Relaxed crystal structures

Fe2O(BO3) (P21/c), relaxed in r2SCAN+U:
{"group": "P2_1/c", "cell": {"a": 3.13, "b": 9.356, "c": 10.026, "beta": 108.17}, "sites": [["Fe", "4e", 0.0502, 0.1027, 0.3118], ["Fe", "4e", 0.3216, 0.6177, 0.5659], ["B", "4e", 0.36, 0.1672, 0.6297], ["O", "4e", 0.1341, 0.5041, 0.3869], ["O", "4e", 0.2413, 0.2432, 0.5041], ["O", "4e", 0.3695, 0.0233, 0.6294], ["O", "4e", 0.4715, 0.2414, 0.7568]]}

CsFeO2 (Fd-3m), relaxed in r2SCAN+U:
{"group": "Fd-3m", "origin": 2, "cell": {"a": 8.538}, "sites": [["Cs", "8a", 0.125, 0.125, 0.125], ["Fe", "8b", 0.375, 0.375, 0.375], ["O", "16d", 0.5, 0.5, 0.5]]}
